Relaxed structures: In0.25Ga0.75As0.25Sb0.75/AlSb on GaSb(001)

Each layer is strained to the substrate's lattice, and an alloy is one quasirandom cell.

A superlattice of the two layers (Al24As8Ga17In7Sb40), relaxed in r2SCAN:
96
Lattice="8.6394 0 0 0 8.6394 0 0 0 36.9364" pbc="T T T"
Ga 4.241 4.352 0.796
In 4.429 8.636 0.781
Ga 0.08 4.352 0.871
In 8.507 8.633 0.888
Sb 6.438 4.314 2.316
As 2.203 4.417 2.252
Sb 2.194 8.546 2.396
As 6.416 0.011 2.498
In 2.266 2.281 3.834
Ga 2.269 6.361 3.835
Ga 6.371 6.53 3.813
Ga 6.377 2.11 3.862
Sb 8.62 6.453 5.25
As 4.343 6.45 5.268
As 4.412 2.162 5.374
Sb 8.559 2.159 5.359
Ga 4.375 4.336 6.674
Ga 4.35 8.597 6.683
Ga 8.592 4.341 6.813
Ga 8.624 8.592 6.813
Sb 2.189 4.387 8.2
Sb 2.192 8.55 8.239
Sb 6.453 4.329 8.312
Sb 6.462 8.626 8.355
Ga 2.174 6.457 9.838
In 2.162 2.159 9.871
Ga 6.463 2.205 9.878
Ga 6.467 6.437 9.866
Sb 4.323 6.405 11.378
Sb 8.636 6.411 11.387
Sb 8.549 2.245 11.514
Sb 4.4 2.252 11.5
Ga 4.26 4.374 13.046
Ga 0.063 4.374 13.09
In 4.442 8.608 13.064
In 8.493 8.605 13.128
As 2.198 4.421 14.468
Sb 6.444 4.349 14.574
Sb 2.182 8.548 14.64
As 6.428 8.624 14.778
Ga 6.382 2.119 16.091
In 2.256 2.296 16.065
Ga 2.263 6.354 16.068
Ga 6.378 6.525 16.121
Sb 0.012 6.443 17.534
As 4.311 6.447 17.539
As 4.411 2.177 17.607
Sb 8.554 2.18 17.602
Al 4.362 4.326 18.925
Al 4.318 8.622 18.886
Al 8.603 4.331 19.124
Al 0.016 8.614 19.065
Sb 2.215 0 20.542
Sb 2.214 4.314 20.532
Sb 6.438 8.613 20.532
Sb 6.426 4.336 20.611
Al 6.453 2.138 22.103
Al 2.191 2.161 22.101
Al 2.192 6.473 22.097
Al 6.451 6.495 22.143
Sb 0.003 2.156 23.635
Sb 0.013 6.481 23.645
Sb 4.321 2.155 23.693
Sb 4.309 6.481 23.706
Al 0.006 0.001 25.207
Al 4.315 0.002 25.248
Al 0.003 4.316 25.209
Al 4.319 4.315 25.248
Sb 2.151 0.001 26.784
Sb 6.49 0 26.779
Sb 2.152 4.319 26.794
Sb 6.49 4.321 26.789
Al 2.157 2.151 28.345
Al 6.483 2.156 28.343
Al 2.157 6.489 28.348
Al 6.482 6.485 28.346
Sb 0.001 2.147 29.9
Sb 4.319 2.148 29.902
Sb -0.001 6.497 29.906
Sb 4.32 6.496 29.909
Al 0.014 4.319 31.428
Al 4.304 4.318 31.442
Al 4.329 0.007 31.496
Al 8.628 0.007 31.486
Sb 2.151 0.007 33.042
Sb 2.149 4.322 33.01
Sb 6.488 4.31 32.951
Sb 6.486 0.017 33.083
Al 6.494 6.419 34.549
Al 2.142 2.175 34.592
Al 6.493 2.231 34.6
Al 2.143 6.475 34.584
Sb 4.312 2.267 36.115
Sb 4.336 6.396 36.075
Sb 8.62 6.404 36.141
Sb 0.004 2.257 36.183
